Relaxed crystal structures

TiFe2Si2 (Pbcm), relaxed in r2SCAN:
{"group": "Pbcm", "cell": {"a": 7.231, "b": 7.016, "c": 4.866}, "sites": [["Ti", "4d", 0.2509, 0.3924, 0.25], ["Fe", "4d", 0.1111, 0.0129, 0.25], ["Fe", "4c", 0.6203, 0.25, 0], ["Si", "4d", 0.4193, 0.0498, 0.25], ["Si", "4c", 0.9519, 0.25, 0]]}
